Relaxed surfaces of CSiN4Zr4 (R3m)

Miller indices refer to the conventional cell with roughly a = 3.2 Å, c = 39.8 Å. A slab's termination, or an adsorbate's site, needn't be the most stable one. Unless it was free, the lattice is the bulk crystal's, which may come from another functional.

A (10-11) slab (4 C, 16 N, 4 Si and 16 Zr atoms), relaxed in r2SCAN with the first 16 atoms held:
40
Lattice="3.2006 0 0 -1.6003 13.3676 0 0 0 27.3551" pbc="T T F"
Zr 0 6.516 11.56
N 0 2.661 11.827
Si 0 0.946 11.945
Zr 1.6 9.307 12.292
Zr 1.6 3.919 12.666
Zr 0 12.022 13.03
N 0 8.082 13.303
N 0 5.237 13.5
C 0 0.435 13.833
N 1.6 10.697 14.048
Zr 1.6 6.707 14.325
N 1.6 2.852 14.592
Si 1.6 1.137 14.711
Zr 0 9.499 15.058
Zr 0 4.111 15.431
Zr 1.6 12.213 15.796
Zr 0 11.731 7.752
N 1.6 10.337 8.485
C 1.6 13.318 8.455
N 1.6 2.492 9.147
Si 1.6 0.779 9.159
Zr 0 9.211 9.564
Zr 0 3.604 9.922
Zr 1.6 11.866 10.327
N 1.6 7.937 10.561
N 1.6 5.014 10.736
C 1.6 0.241 11.122
N 0 10.494 11.271
N 1.6 8.302 16.092
N 1.6 5.447 16.318
C 1.6 0.663 16.536
N 0 10.908 16.814
Si 0 1.439 17.108
Zr 0 6.957 17.078
N 0 3.061 17.591
Zr 1.6 9.655 17.775
Zr 1.6 4.468 18.224
N 0 8.548 18.857
N 0 5.714 19.117
Zr 1.6 7.183 19.683

A (01-12) slab (4 C, 16 N, 4 Si and 16 Zr atoms), relaxed in r2SCAN with the first 17 atoms held:
40
Lattice="3.2006 0 0 0 13.4631 0 0 0 27.7518" pbc="T T F"
N 0 1.881 11.485
Zr 1.6 11.176 11.84
Zr 0 5.709 12.015
Zr 1.6 2.94 12.564
N 0 9.67 12.564
C 0 12.753 12.991
Zr 1.6 8.29 13.305
N 0 4.059 13.652
N 0 6.884 14.043
Si 1.6 13.261 13.994
N 1.6 1.501 14.23
Zr 0 10.795 14.585
Zr 1.6 5.328 14.761
Zr 0 2.56 15.31
N 1.6 9.29 15.31
C 1.6 12.373 15.737
Zr 0 7.91 16.051
C 0 13.34 7.793
Si 1.6 0.612 8.216
N 1.6 2.261 8.773
Zr 0 11.722 9.2
N 1.6 10.094 9.744
Zr 0 3.136 9.779
C 1.6 13.013 10.42
Zr 0 8.805 10.6
N 1.6 4.386 10.91
Si 0 0.153 11.285
N 1.6 7.323 11.315
N 1.6 3.65 16.455
N 1.6 6.516 16.821
Si 0 12.802 16.766
N 0 1.058 17.165
Zr 1.6 10.426 17.277
Zr 0 4.975 17.504
Zr 1.6 2.271 18.092
N 0 8.962 18.099
Zr 1.6 7.515 18.738
N 0 3.344 19.226
N 0 6.183 19.553
Zr 1.6 4.668 20.084

A (10-14) slab (4 C, 16 N, 4 Si and 16 Zr atoms), relaxed in r2SCAN with the first 18 atoms held:
40
Lattice="3.2006 0 0 0 13.8383 0 0 0 26.7392" pbc="T T F"
N 1.6 8.178 11.226
Si 1.6 0.913 11.321
Zr 0 3.971 11.433
N 0 10.889 11.433
N 1.6 5.429 11.987
Zr 0 7.034 12.501
Zr 1.6 9.916 12.662
Zr 0 12.723 12.842
C 1.6 0.79 13.273
N 0 3.31 13.533
N 0 8.918 13.897
Si 0 1.654 13.993
Zr 1.6 4.711 14.104
N 1.6 11.629 14.104
N 0 6.169 14.659
Zr 1.6 7.775 15.172
Zr 0 10.656 15.333
Zr 1.6 13.464 15.513
Zr 0 11.431 7.73
C 1.6 13.085 8.098
N 0 1.87 8.253
Si 0 0.208 8.639
N 1.6 10.198 8.712
Zr 1.6 3.129 8.781
N 0 4.697 9.27
Zr 1.6 6.223 9.904
Zr 0 9.193 9.915
Zr 1.6 12.021 10.237
C 0 0.06 10.654
N 1.6 2.571 10.819
C 0 1.553 15.888
Si 1.6 2.427 16.28
N 1.6 4.109 16.428
N 1.6 9.655 16.588
Zr 0 5.613 16.76
N 0 12.352 16.758
N 1.6 6.958 17.476
Zr 0 8.552 17.784
Zr 1.6 11.254 18.038
N 0 10.287 18.947

A (01-15) slab (4 C, 16 N, 4 Si and 16 Zr atoms), relaxed in r2SCAN with the first 20 atoms held:
40
Lattice="3.2006 0 0 1.6003 14.1132 0 0 0 27.0522" pbc="T T F"
Si 1.6 13.557 11.202
Zr 3.201 11.024 11.302
N 1.6 3.69 11.695
N 1.6 9.406 11.719
N 3.201 1.068 11.764
Zr 3.201 7.908 12.178
N 1.6 6.385 12.628
C 1.6 12.347 12.738
Zr 1.6 1.898 13.029
Zr 3.201 4.72 13.029
Si 3.201 12.65 13.821
Zr 1.6 10.117 13.921
N 3.201 2.783 14.314
N 3.201 8.499 14.339
N 1.6 0.161 14.384
Zr 1.6 7.001 14.797
N 3.201 5.478 15.248
C 3.201 11.44 15.357
Zr 3.201 0.99 15.649
Zr 1.6 3.813 15.648
C 1.6 13.852 7.784
Si 1.6 0.344 8.402
Zr 1.6 11.996 8.805
N 3.201 10.346 9.054
N 1.6 1.888 9.188
Zr 1.6 8.871 9.624
N 3.201 7.315 9.959
Zr 3.201 2.681 10.235
C 3.201 13.118 10.222
Zr 1.6 5.719 10.515
Zr 3.201 9.241 16.493
Si 1.6 11.691 16.457
N 1.6 1.873 16.984
N 1.6 7.594 17.004
N 1.6 13.304 17.164
Zr 3.201 6.039 17.338
N 1.6 4.583 17.937
Zr 3.201 2.955 18.197
Zr 1.6 0.241 18.381
N 3.201 1.22 19.312
